Relaxed structures from a DFT study of H at the Σ9 (114)[1-10] symmetric tilt grain boundary in bcc Mo

They can include metastable forms and reference structures, such as a clean host or a free molecule. Learned potentials proposed many of the starting structures, and made any amorphous part.

A periodic cell (1 H and 143 Mo atoms), relaxed in r2SCAN with the first 20 atoms held:
144
Lattice="8.9117 0 0 0 9.4523 0 0 0 27.2938" pbc="T T T"
Mo 1.114 3.699 0.082
Mo 5.57 3.699 0.082
Mo 3.342 8.425 0.082
Mo 7.798 8.425 0.082
Mo 1.114 1.07 0.304
Mo 5.57 1.07 0.304
Mo 3.342 5.796 0.304
Mo 7.798 5.796 0.304
Mo 3.342 3.192 1.466
Mo 7.798 3.192 1.466
Mo 1.114 7.918 1.466
Mo 5.57 7.918 1.466
Mo 3.342 0.528 25.355
Mo 7.798 0.528 25.355
Mo 1.114 5.255 25.355
Mo 5.57 5.255 25.355
Mo 3.342 3.078 26.033
Mo 7.798 3.078 26.033
Mo 1.114 7.804 26.033
Mo 5.57 7.804 26.033
Mo 3.342 0.628 2.102
Mo 7.797 0.628 2.103
Mo 1.113 5.353 2.103
Mo 5.569 5.354 2.101
Mo 1.115 2.668 2.879
Mo 5.571 2.669 2.878
Mo 3.341 7.395 2.877
Mo 7.799 7.395 2.877
Mo 1.113 0.069 3.578
Mo 5.569 0.069 3.575
Mo 3.341 4.795 3.573
Mo 7.798 4.794 3.574
Mo 3.34 2.14 4.372
Mo 7.798 2.14 4.372
Mo 1.113 6.868 4.371
Mo 5.569 6.867 4.369
Mo 1.113 4.266 5.077
Mo 5.569 4.266 5.074
Mo 3.34 8.992 5.077
Mo 7.798 8.992 5.077
Mo 5.569 1.635 5.845
Mo 3.339 6.366 5.843
Mo 7.797 6.366 5.843
Mo 1.112 1.635 5.853
Mo 3.34 3.749 6.558
Mo 7.796 3.75 6.558
Mo 1.112 8.476 6.568
Mo 5.568 8.479 6.561
Mo 5.568 5.839 7.349
Mo 3.335 1.107 7.361
Mo 7.8 1.107 7.364
Mo 1.11 5.833 7.352
Mo 1.111 3.22 8.076
Mo 5.567 3.222 8.059
Mo 3.335 7.953 8.07
Mo 7.797 7.956 8.075
Mo 5.567 0.598 8.827
Mo 3.333 5.327 8.817
Mo 7.798 5.327 8.817
Mo 1.109 0.591 8.857
Mo 3.331 2.711 9.542
Mo 7.799 2.713 9.542
Mo 5.566 7.446 9.528
Mo 1.111 7.459 9.558
Mo 3.329 0.058 10.347
Mo 1.109 4.787 10.318
Mo 5.564 4.792 10.311
Mo 7.805 0.059 10.363
Mo 5.569 2.191 11.024
Mo 3.325 6.931 11.039
Mo 7.807 6.929 11.04
Mo 1.101 2.168 11.094
Mo 3.332 4.203 11.734
Mo 7.796 4.214 11.74
Mo 5.563 8.939 11.749
Mo 1.109 9.02 12.002
Mo 3.31 1.659 12.426
Mo 7.817 1.682 12.441
Mo 1.113 6.41 12.417
Mo 5.565 6.387 12.396
H 2.136 0.452 13.602
Mo 5.571 1.057 13.736
Mo 3.321 5.715 13.736
Mo 7.812 5.734 13.74
Mo 1.095 3.63 13.796
Mo 3.3 8.409 13.932
Mo 7.856 8.451 13.883
Mo 5.566 3.697 13.951
Mo 7.856 1.495 15.042
Mo 3.292 1.519 15.061
Mo 1.112 6.252 15.108
Mo 5.567 6.27 15.092
Mo 1.108 8.873 15.528
Mo 3.338 4.088 15.719
Mo 7.797 4.08 15.7
Mo 5.57 8.834 15.71
Mo 1.112 2.048 16.411
Mo 5.567 2.062 16.467
Mo 3.332 6.802 16.471
Mo 7.808 6.805 16.47
Mo 1.111 4.663 17.184
Mo 5.57 4.662 17.173
Mo 3.337 9.393 17.157
Mo 7.802 9.394 17.153
Mo 3.336 2.591 17.959
Mo 7.803 2.59 17.953
Mo 1.114 7.331 17.961
Mo 5.57 7.321 17.976
Mo 1.114 0.465 18.645
Mo 5.569 0.473 18.663
Mo 3.337 5.196 18.674
Mo 7.802 5.196 18.67
Mo 1.113 3.092 19.421
Mo 5.571 3.094 19.43
Mo 3.341 7.829 19.43
Mo 7.799 7.83 19.428
Mo 3.339 0.987 20.147
Mo 7.801 0.987 20.146
Mo 1.113 5.712 20.154
Mo 5.571 5.716 20.151
Mo 3.344 3.63 20.946
Mo 7.797 3.63 20.945
Mo 1.114 8.354 20.942
Mo 5.57 8.36 20.946
Mo 1.114 1.515 21.648
Mo 5.571 1.514 21.654
Mo 3.342 6.244 21.657
Mo 7.797 6.243 21.656
Mo 1.114 4.141 22.409
Mo 5.57 4.14 22.412
Mo 3.341 8.868 22.412
Mo 7.8 8.868 22.411
Mo 3.341 2.019 23.135
Mo 7.798 2.019 23.134
Mo 1.115 6.748 23.134
Mo 5.571 6.747 23.135
Mo 3.342 4.68 23.925
Mo 7.8 4.68 23.925
Mo 1.114 9.405 23.923
Mo 5.571 9.406 23.925
Mo 1.115 2.558 24.635
Mo 5.571 2.557 24.636
Mo 3.342 7.283 24.639
Mo 7.799 7.282 24.639

A periodic cell (1 H and 144 Mo atoms), relaxed in r2SCAN with the first 20 atoms held:
145
Lattice="8.9117 0 0 0 9.4523 0 0 0 27.2938" pbc="T T T"
Mo 1.114 3.699 0.082
Mo 5.57 3.699 0.082
Mo 3.342 8.425 0.082
Mo 7.798 8.425 0.082
Mo 1.114 1.07 0.304
Mo 5.57 1.07 0.304
Mo 3.342 5.796 0.304
Mo 7.798 5.796 0.304
Mo 3.342 3.192 1.466
Mo 7.798 3.192 1.466
Mo 1.114 7.918 1.466
Mo 5.57 7.918 1.466
Mo 3.342 0.528 25.355
Mo 7.798 0.528 25.355
Mo 1.114 5.255 25.355
Mo 5.57 5.255 25.355
Mo 3.342 3.078 26.033
Mo 7.798 3.078 26.033
Mo 1.114 7.804 26.033
Mo 5.57 7.804 26.033
Mo 3.342 0.625 2.089
Mo 7.798 0.625 2.089
Mo 1.114 5.352 2.089
Mo 5.57 5.352 2.089
Mo 1.115 2.662 2.861
Mo 5.571 2.662 2.861
Mo 3.343 7.388 2.862
Mo 7.799 7.389 2.861
Mo 1.115 0.062 3.558
Mo 5.571 0.062 3.558
Mo 3.343 4.788 3.557
Mo 7.799 4.789 3.557
Mo 7.798 2.131 4.35
Mo 5.57 6.858 4.35
Mo 3.342 2.131 4.35
Mo 1.114 6.858 4.35
Mo 1.114 4.256 5.05
Mo 5.57 4.256 5.05
Mo 7.798 8.982 5.05
Mo 3.342 8.982 5.05
Mo 1.114 1.625 5.814
Mo 5.57 1.625 5.814
Mo 3.342 6.352 5.814
Mo 7.798 6.353 5.813
Mo 3.342 3.736 6.527
Mo 7.798 3.737 6.525
Mo 1.114 8.462 6.529
Mo 5.569 8.462 6.529
Mo 3.341 1.091 7.322
Mo 7.797 1.09 7.321
Mo 1.113 5.817 7.32
Mo 5.569 5.817 7.32
Mo 1.113 3.205 8.025
Mo 5.567 3.205 8.025
Mo 3.341 7.93 8.028
Mo 7.796 7.931 8.026
Mo 1.113 0.577 8.782
Mo 5.567 0.577 8.782
Mo 3.34 5.306 8.78
Mo 7.795 5.306 8.777
Mo 3.341 2.698 9.499
Mo 7.797 2.694 9.489
Mo 1.113 7.425 9.501
Mo 5.568 7.425 9.501
Mo 3.342 0.039 10.289
Mo 7.796 0.038 10.289
Mo 1.118 4.766 10.283
Mo 5.564 4.766 10.281
Mo 1.116 2.163 10.993
Mo 5.569 2.165 10.994
Mo 3.341 6.891 11.002
Mo 7.797 6.895 10.996
Mo 3.341 4.191 11.704
Mo 7.797 4.198 11.669
Mo 1.113 8.915 11.712
Mo 5.569 8.916 11.714
Mo 3.343 1.641 12.383
Mo 7.798 1.641 12.376
Mo 1.112 6.364 12.385
Mo 5.571 6.362 12.385
Mo 1.116 1.009 13.729
Mo 5.572 1.017 13.729
Mo 3.339 5.737 13.733
Mo 7.796 5.735 13.734
H 7.881 3.685 13.756
Mo 1.082 3.642 13.914
Mo 5.58 3.65 13.939
Mo 3.34 8.376 13.927
Mo 7.792 8.375 13.918
Mo 3.34 1.548 15.11
Mo 7.796 1.551 15.119
Mo 1.112 6.275 15.116
Mo 5.566 6.273 15.115
Mo 3.34 4.104 15.743
Mo 1.111 8.831 15.741
Mo 5.567 8.832 15.738
Mo 7.794 4.117 15.797
Mo 1.113 2.067 16.512
Mo 5.566 2.067 16.512
Mo 3.338 6.795 16.509
Mo 7.794 6.798 16.513
Mo 1.118 4.668 17.212
Mo 5.559 4.668 17.213
Mo 3.339 9.394 17.205
Mo 7.795 9.394 17.203
Mo 3.34 2.596 18
Mo 7.795 2.593 18.011
Mo 1.112 7.325 18.001
Mo 5.567 7.324 18.001
Mo 1.113 0.471 18.702
Mo 5.567 0.471 18.701
Mo 3.339 5.2 18.704
Mo 7.795 5.202 18.71
Mo 1.113 3.098 19.466
Mo 5.567 3.099 19.467
Mo 3.34 7.826 19.466
Mo 7.796 7.826 19.467
Mo 3.341 0.988 20.179
Mo 7.796 0.987 20.179
Mo 1.113 5.715 20.18
Mo 5.568 5.715 20.18
Mo 3.341 3.633 20.974
Mo 7.797 3.633 20.976
Mo 1.113 8.359 20.973
Mo 5.569 8.359 20.973
Mo 1.113 1.519 21.68
Mo 5.568 1.519 21.68
Mo 3.341 6.245 21.68
Mo 7.797 6.246 21.681
Mo 1.113 4.143 22.432
Mo 5.569 4.143 22.433
Mo 3.341 8.869 22.432
Mo 7.797 8.87 22.433
Mo 3.341 2.022 23.15
Mo 7.797 2.022 23.15
Mo 1.114 6.748 23.15
Mo 5.569 6.748 23.15
Mo 3.342 4.682 23.939
Mo 7.798 4.682 23.94
Mo 1.114 9.408 23.938
Mo 5.57 9.408 23.938
Mo 1.115 2.557 24.649
Mo 5.571 2.557 24.649
Mo 3.342 7.284 24.649
Mo 7.799 7.284 24.649

A slab (1 H and 144 Mo atoms), relaxed in r2SCAN with the first 20 atoms held:
145
Lattice="8.9117 0 0 0 9.4523 0 0 0 38.85" pbc="T T F"
Mo 3.34 0.533 18.124
Mo 7.796 0.533 18.124
Mo 1.112 5.259 18.124
Mo 5.568 5.259 18.124
Mo 3.34 3.082 18.81
Mo 7.796 3.082 18.81
Mo 1.112 7.808 18.81
Mo 5.568 7.808 18.81
Mo 1.112 3.729 20.151
Mo 5.568 3.729 20.151
Mo 3.34 8.455 20.151
Mo 7.796 8.455 20.151
Mo 1.112 1.107 20.379
Mo 5.568 1.107 20.379
Mo 3.34 5.833 20.379
Mo 7.796 5.833 20.379
Mo 3.34 3.213 21.536
Mo 7.796 3.213 21.536
Mo 1.112 7.939 21.536
Mo 5.568 7.939 21.536
Mo 1.112 1.048 6.497
Mo 5.568 1.048 6.497
Mo 3.34 5.775 6.497
Mo 7.795 5.775 6.497
Mo 1.11 3.507 7.136
Mo 5.566 3.507 7.136
Mo 3.338 8.234 7.136
Mo 7.794 8.234 7.136
Mo 3.338 1.495 7.759
Mo 7.794 1.495 7.759
Mo 1.11 6.221 7.759
Mo 5.566 6.221 7.759
Mo 3.339 4.135 8.454
Mo 7.795 4.135 8.454
Mo 1.111 8.862 8.454
Mo 5.567 8.862 8.454
Mo 1.111 2.074 9.287
Mo 5.567 2.074 9.287
Mo 3.339 6.801 9.287
Mo 7.795 6.801 9.287
Mo 1.11 4.682 10.005
Mo 5.566 4.682 10.005
Mo 3.338 9.408 10.005
Mo 7.794 9.408 10.005
Mo 3.339 2.569 10.749
Mo 7.795 2.569 10.749
Mo 1.111 7.295 10.749
Mo 5.567 7.295 10.749
Mo 1.111 0.455 11.473
Mo 5.567 0.455 11.473
Mo 3.339 5.181 11.473
Mo 7.795 5.181 11.473
Mo 1.111 3.088 12.248
Mo 5.567 3.088 12.247
Mo 3.339 7.814 12.247
Mo 7.795 7.814 12.248
Mo 3.339 0.99 12.961
Mo 7.795 0.99 12.961
Mo 1.111 5.716 12.961
Mo 5.567 5.716 12.961
Mo 3.339 3.627 13.724
Mo 7.795 3.627 13.723
Mo 1.111 8.354 13.724
Mo 5.567 8.354 13.724
Mo 1.112 1.516 14.447
Mo 5.568 1.516 14.447
Mo 3.34 6.242 14.447
Mo 7.795 6.242 14.447
Mo 1.112 4.14 15.204
Mo 5.568 4.14 15.204
Mo 3.34 8.867 15.204
Mo 7.796 8.867 15.204
Mo 3.341 2.019 15.926
Mo 7.796 2.019 15.926
Mo 1.113 6.745 15.926
Mo 5.569 6.745 15.926
Mo 3.341 4.676 16.703
Mo 7.797 4.676 16.703
Mo 1.113 9.402 16.703
Mo 5.569 9.402 16.703
Mo 1.113 2.556 17.424
Mo 5.569 2.556 17.424
Mo 3.341 7.282 17.424
Mo 7.797 7.282 17.424
Mo 3.34 0.648 22.166
Mo 7.796 0.649 22.167
Mo 1.113 5.373 22.168
Mo 5.568 5.373 22.168
Mo 1.113 2.686 22.933
Mo 5.569 2.686 22.933
Mo 3.341 7.41 22.931
Mo 7.797 7.41 22.929
Mo 1.113 0.084 23.629
Mo 5.569 0.084 23.629
Mo 3.341 4.81 23.631
Mo 7.797 4.812 23.631
Mo 3.34 2.154 24.424
Mo 7.796 2.156 24.425
Mo 1.112 6.881 24.422
Mo 5.567 6.882 24.422
Mo 1.113 4.277 25.136
Mo 5.567 4.276 25.136
Mo 3.34 9.005 25.133
Mo 7.796 9.004 25.133
Mo 1.112 1.646 25.887
Mo 5.567 1.646 25.887
Mo 3.34 6.372 25.885
Mo 7.795 6.371 25.88
Mo 3.34 3.756 26.599
Mo 7.796 3.755 26.596
Mo 1.112 8.482 26.596
Mo 5.568 8.482 26.596
Mo 3.34 1.114 27.394
Mo 7.795 1.117 27.39
Mo 1.112 5.84 27.386
Mo 5.568 5.84 27.386
Mo 1.109 3.23 28.11
Mo 5.569 3.23 28.11
Mo 3.339 7.957 28.103
Mo 7.795 7.964 28.107
Mo 5.569 0.62 28.849
Mo 3.338 5.343 28.845
Mo 7.795 5.346 28.845
Mo 1.108 0.62 28.85
Mo 3.34 2.736 29.563
Mo 7.796 2.742 29.575
Mo 1.118 7.458 29.562
Mo 5.561 7.458 29.562
Mo 7.795 0.019 30.363
Mo 3.34 0.075 30.404
Mo 1.113 4.8 30.4
Mo 5.566 4.8 30.4
Mo 1.085 2.156 31.103
Mo 5.594 2.156 31.102
Mo 3.339 6.876 31.092
Mo 7.795 6.872 31.091
Mo 3.339 4.153 31.711
Mo 1.08 8.892 31.7
Mo 5.597 8.893 31.7
Mo 7.794 4.218 31.756
Mo 3.34 1.706 32.351
Mo 7.796 1.796 32.403
Mo 1.117 6.432 32.359
Mo 5.563 6.431 32.359
H 7.791 3.382 33.457

A slab (1 H and 144 Mo atoms), relaxed in r2SCAN with the first 20 atoms held:
145
Lattice="8.9117 0 0 0 9.4523 0 0 0 38.85" pbc="T T F"
Mo 3.34 0.533 18.124
Mo 7.796 0.533 18.124
Mo 1.112 5.259 18.124
Mo 5.568 5.259 18.124
Mo 3.34 3.082 18.81
Mo 7.796 3.082 18.81
Mo 1.112 7.808 18.81
Mo 5.568 7.808 18.81
Mo 1.112 3.729 20.151
Mo 5.568 3.729 20.151
Mo 3.34 8.455 20.151
Mo 7.796 8.455 20.151
Mo 1.112 1.107 20.379
Mo 5.568 1.107 20.379
Mo 3.34 5.833 20.379
Mo 7.796 5.833 20.379
Mo 3.34 3.213 21.536
Mo 7.796 3.213 21.536
Mo 1.112 7.939 21.536
Mo 5.568 7.939 21.536
H 3.531 0.485 6.038
Mo 5.541 1.044 6.498
Mo 1.095 1.058 6.5
Mo 3.339 5.794 6.491
Mo 7.789 5.791 6.498
Mo 1.096 3.521 7.136
Mo 5.574 3.502 7.133
Mo 3.334 8.23 7.097
Mo 7.79 8.239 7.137
Mo 3.333 1.511 7.753
Mo 7.806 1.504 7.756
Mo 1.113 6.23 7.76
Mo 5.56 6.227 7.761
Mo 3.336 4.141 8.456
Mo 7.792 4.139 8.458
Mo 1.106 8.86 8.452
Mo 5.569 8.862 8.461
Mo 1.108 2.077 9.284
Mo 5.563 2.076 9.281
Mo 3.337 6.793 9.297
Mo 7.793 6.802 9.289
Mo 1.107 4.681 10.007
Mo 5.564 4.682 10.005
Mo 3.335 9.405 9.999
Mo 7.792 9.41 10.01
Mo 3.338 2.569 10.741
Mo 7.792 2.569 10.749
Mo 1.11 7.294 10.749
Mo 5.563 7.293 10.751
Mo 1.11 0.455 11.471
Mo 5.565 0.455 11.473
Mo 3.337 5.181 11.473
Mo 7.793 5.181 11.473
Mo 1.109 3.089 12.247
Mo 5.565 3.088 12.246
Mo 3.337 7.816 12.249
Mo 7.793 7.816 12.248
Mo 3.337 0.989 12.958
Mo 7.793 0.99 12.963
Mo 1.11 5.716 12.962
Mo 5.565 5.715 12.961
Mo 3.338 3.626 13.724
Mo 7.794 3.627 13.725
Mo 1.11 8.353 13.724
Mo 5.565 8.354 13.724
Mo 1.111 1.515 14.447
Mo 5.566 1.515 14.447
Mo 3.338 6.242 14.448
Mo 7.794 6.242 14.448
Mo 1.111 4.14 15.204
Mo 5.567 4.14 15.204
Mo 3.339 8.866 15.205
Mo 7.795 8.866 15.205
Mo 3.34 2.019 15.926
Mo 7.796 2.019 15.927
Mo 1.112 6.745 15.927
Mo 5.568 6.745 15.926
Mo 3.341 4.675 16.703
Mo 7.796 4.676 16.703
Mo 1.113 9.402 16.703
Mo 5.568 9.402 16.703
Mo 1.113 2.556 17.424
Mo 5.569 2.556 17.424
Mo 3.341 7.282 17.424
Mo 7.797 7.281 17.424
Mo 3.34 0.647 22.167
Mo 7.796 0.647 22.167
Mo 1.112 5.373 22.167
Mo 5.568 5.373 22.167
Mo 1.113 2.684 22.932
Mo 5.569 2.684 22.932
Mo 3.341 7.41 22.931
Mo 7.797 7.41 22.931
Mo 1.113 0.083 23.63
Mo 5.569 0.083 23.63
Mo 3.341 4.809 23.63
Mo 7.796 4.809 23.63
Mo 3.339 2.154 24.423
Mo 7.795 2.154 24.423
Mo 1.111 6.881 24.423
Mo 5.567 6.881 24.423
Mo 1.112 4.278 25.135
Mo 5.567 4.278 25.135
Mo 3.34 9.004 25.135
Mo 7.795 9.004 25.135
Mo 1.111 1.646 25.885
Mo 5.567 1.646 25.885
Mo 3.339 6.372 25.885
Mo 7.795 6.372 25.885
Mo 3.339 3.756 26.596
Mo 7.795 3.756 26.596
Mo 1.111 8.482 26.596
Mo 5.567 8.482 26.596
Mo 3.339 1.113 27.388
Mo 7.795 1.113 27.388
Mo 1.111 5.839 27.388
Mo 5.567 5.839 27.388
Mo 1.111 3.229 28.105
Mo 5.566 3.229 28.105
Mo 3.338 7.955 28.105
Mo 7.794 7.955 28.105
Mo 1.11 0.617 28.847
Mo 5.566 0.617 28.847
Mo 3.338 5.343 28.847
Mo 7.794 5.343 28.847
Mo 3.339 2.735 29.561
Mo 7.795 2.735 29.561
Mo 1.111 7.461 29.561
Mo 5.567 7.461 29.561
Mo 3.339 0.069 30.401
Mo 7.795 0.069 30.401
Mo 1.111 4.795 30.401
Mo 5.567 4.795 30.401
Mo 1.111 2.154 31.094
Mo 5.566 2.154 31.094
Mo 3.338 6.881 31.094
Mo 7.794 6.881 31.094
Mo 3.337 4.172 31.713
Mo 7.793 4.172 31.713
Mo 1.109 8.898 31.713
Mo 5.565 8.898 31.713
Mo 3.339 1.713 32.356
Mo 7.794 1.713 32.356
Mo 1.111 6.439 32.356
Mo 5.567 6.439 32.356

A slab (1 H and 144 Mo atoms), relaxed in r2SCAN with the first 20 atoms held:
145
Lattice="8.9117 0 0 0 9.4523 0 0 0 38.85" pbc="T T F"
Mo 3.34 0.533 18.124
Mo 7.796 0.533 18.124
Mo 1.112 5.259 18.124
Mo 5.568 5.259 18.124
Mo 3.34 3.082 18.81
Mo 7.796 3.082 18.81
Mo 1.112 7.808 18.81
Mo 5.568 7.808 18.81
Mo 1.112 3.729 20.151
Mo 5.568 3.729 20.151
Mo 3.34 8.455 20.151
Mo 7.796 8.455 20.151
Mo 1.112 1.107 20.379
Mo 5.568 1.107 20.379
Mo 3.34 5.833 20.379
Mo 7.796 5.833 20.379
Mo 3.34 3.213 21.536
Mo 7.796 3.213 21.536
Mo 1.112 7.939 21.536
Mo 5.568 7.939 21.536
Mo 1.112 1.049 6.496
Mo 5.568 1.049 6.496
Mo 3.34 5.775 6.496
Mo 7.796 5.775 6.496
Mo 1.11 3.508 7.136
Mo 5.566 3.508 7.136
Mo 3.338 8.234 7.136
Mo 7.794 8.234 7.136
Mo 3.338 1.495 7.759
Mo 7.794 1.495 7.759
Mo 1.11 6.221 7.759
Mo 5.566 6.221 7.759
Mo 3.339 4.136 8.453
Mo 7.795 4.136 8.454
Mo 1.111 8.862 8.454
Mo 5.567 8.862 8.454
Mo 1.111 2.075 9.286
Mo 5.567 2.075 9.286
Mo 3.339 6.801 9.287
Mo 7.795 6.801 9.287
Mo 1.11 4.682 10.005
Mo 5.566 4.682 10.005
Mo 3.338 9.408 10.005
Mo 7.794 9.408 10.005
Mo 3.339 2.569 10.749
Mo 7.795 2.569 10.749
Mo 1.111 7.295 10.749
Mo 5.567 7.295 10.749
Mo 1.111 0.455 11.473
Mo 5.567 0.455 11.473
Mo 3.339 5.181 11.473
Mo 7.795 5.181 11.473
Mo 1.111 3.088 12.248
Mo 5.567 3.088 12.247
Mo 3.34 7.814 12.248
Mo 7.795 7.814 12.248
Mo 3.339 0.99 12.961
Mo 7.795 0.99 12.961
Mo 1.111 5.716 12.961
Mo 5.567 5.716 12.961
Mo 3.339 3.628 13.724
Mo 7.795 3.628 13.724
Mo 1.111 8.354 13.724
Mo 5.567 8.354 13.724
Mo 1.112 1.516 14.447
Mo 5.568 1.516 14.447
Mo 3.34 6.242 14.447
Mo 7.795 6.242 14.447
Mo 1.112 4.14 15.204
Mo 5.568 4.14 15.204
Mo 3.34 8.866 15.204
Mo 7.796 8.866 15.204
Mo 3.341 2.019 15.926
Mo 7.796 2.019 15.926
Mo 1.113 6.745 15.926
Mo 5.569 6.745 15.926
Mo 3.341 4.676 16.703
Mo 7.797 4.676 16.703
Mo 1.113 9.402 16.703
Mo 5.569 9.402 16.703
Mo 1.113 2.556 17.424
Mo 5.569 2.556 17.424
Mo 3.341 7.282 17.424
Mo 7.797 7.282 17.424
Mo 3.34 0.647 22.167
Mo 7.796 0.648 22.167
Mo 1.113 5.373 22.167
Mo 5.568 5.373 22.167
Mo 1.113 2.684 22.932
Mo 5.569 2.684 22.931
Mo 3.341 7.41 22.932
Mo 7.797 7.411 22.931
Mo 1.113 0.083 23.629
Mo 5.569 0.084 23.629
Mo 3.341 4.81 23.629
Mo 7.796 4.81 23.629
Mo 3.34 2.154 24.424
Mo 7.795 2.154 24.424
Mo 1.111 6.881 24.423
Mo 5.567 6.881 24.422
Mo 1.112 4.277 25.134
Mo 5.567 4.278 25.134
Mo 3.339 9.005 25.134
Mo 7.795 9.004 25.134
Mo 1.111 1.646 25.887
Mo 5.567 1.647 25.883
Mo 3.338 6.372 25.884
Mo 7.796 6.372 25.884
Mo 3.339 3.756 26.598
Mo 7.795 3.757 26.596
Mo 1.111 8.485 26.595
Mo 5.567 8.483 26.596
Mo 3.338 1.114 27.389
Mo 7.795 1.115 27.39
Mo 1.111 5.84 27.389
Mo 5.566 5.84 27.388
Mo 1.111 3.23 28.113
Mo 5.566 3.23 28.105
Mo 3.337 7.954 28.103
Mo 7.795 7.955 28.104
Mo 5.566 0.619 28.843
Mo 3.338 5.344 28.848
Mo 7.793 5.343 28.845
Mo 1.109 0.614 28.855
Mo 3.337 2.737 29.567
Mo 7.794 2.738 29.564
Mo 1.111 7.454 29.551
Mo 5.567 7.463 29.559
Mo 3.343 0.07 30.395
Mo 7.792 0.068 30.403
Mo 1.11 4.801 30.398
Mo 5.566 4.8 30.396
Mo 1.107 2.172 31.099
Mo 5.581 2.164 31.097
Mo 3.335 6.887 31.091
Mo 7.8 6.89 31.092
Mo 3.348 4.168 31.717
Mo 7.783 4.186 31.713
Mo 5.564 8.903 31.712
Mo 1.108 8.896 31.753
Mo 3.316 1.711 32.355
Mo 7.781 1.724 32.352
Mo 1.113 6.458 32.361
Mo 5.563 6.454 32.354
H 1.306 1.139 32.814
